Relaxed crystal structures

LiGaSeS (Cc), relaxed in HSE06:
{"group": "Cc", "cell": {"a": 8.09, "b": 8.095, "c": 6.604, "beta": 126.79}, "sites": [["Li", "4a", 0, 0.1369, 0], ["Ga", "4a", 0.0174, 0.3804, 0.5002], ["Se", "4a", 0.1465, 0.1321, 0.7499], ["S", "4a", 0.1269, 0.388, 0.2503]]}

NaInSeS (R3m), relaxed in HSE06:
{"group": "R3m", "cell": {"a": 3.902, "c": 20.466}, "sites": [["Na", "3a", 0, 0, 0], ["In", "3a", 0, 0, 0.5073], ["S", "3a", 0, 0, 0.2443], ["Se", "3a", 0, 0, 0.765]]}

Na3SbSeS3 (R3m), relaxed in HSE06:
{"group": "R3m", "cell": {"a": 10.13, "c": 6.571}, "sites": [["Na", "9b", 0.1782, 0.8218, 0.3333], ["Sb", "3a", 0, 0, 0.0362], ["Se", "3a", 0, 0, 0.4149], ["S", "9b", 0.1245, 0.8755, 0.9118]]}

LiInSeS (Pmm2), relaxed in HSE06:
{"group": "Pmm2", "cell": {"a": 4.018, "b": 4.099, "c": 5.913}, "sites": [["In", "1a", 0, 0, 0], ["Li", "1d", 0.5, 0.5, 0.4726], ["S", "1c", 0.5, 0, 0.2494], ["Se", "1b", 0, 0.5, 0.7345]]}

Sr2SeS (R-3m), relaxed in HSE06:
{"group": "R-3m", "cell": {"a": 4.349, "c": 21.326}, "sites": [["Sr", "6c", 0, 0, 0.2528], ["S", "3a", 0, 0, 0], ["Se", "3b", 0, 0, 0.5]]}

Ca2SeS (R-3m), relaxed in HSE06:
{"group": "R-3m", "cell": {"a": 4.113, "c": 20.172}, "sites": [["Ca", "6c", 0, 0, 0.2529], ["S", "3a", 0, 0, 0], ["Se", "3b", 0, 0, 0.5]]}

Ba2SeS (R-3m), relaxed in HSE06:
{"group": "R-3m", "cell": {"a": 4.608, "c": 22.595}, "sites": [["Ba", "6c", 0, 0, 0.2527], ["S", "3a", 0, 0, 0], ["Se", "3b", 0, 0, 0.5]]}

BaSrSeS (R3m), relaxed in HSE06:
{"group": "R3m", "cell": {"a": 4.477, "c": 21.991}, "sites": [["Sr", "3a", 0, 0, 0.2587], ["Ba", "3a", 0, 0, 0.7533], ["S", "3a", 0, 0, 0.0019], ["Se", "3a", 0, 0, 0.5106]]}

Ba3SeS2 (P-3m1), relaxed in HSE06:
{"group": "P-3m1", "cell": {"a": 4.583, "c": 11.235}, "sites": [["Ba", "2d", "1/3", "2/3", 0.1739], ["Ba", "1b", 0, 0, 0.5], ["S", "2d", "1/3", "2/3", 0.6631], ["Se", "1a", 0, 0, 0]]}
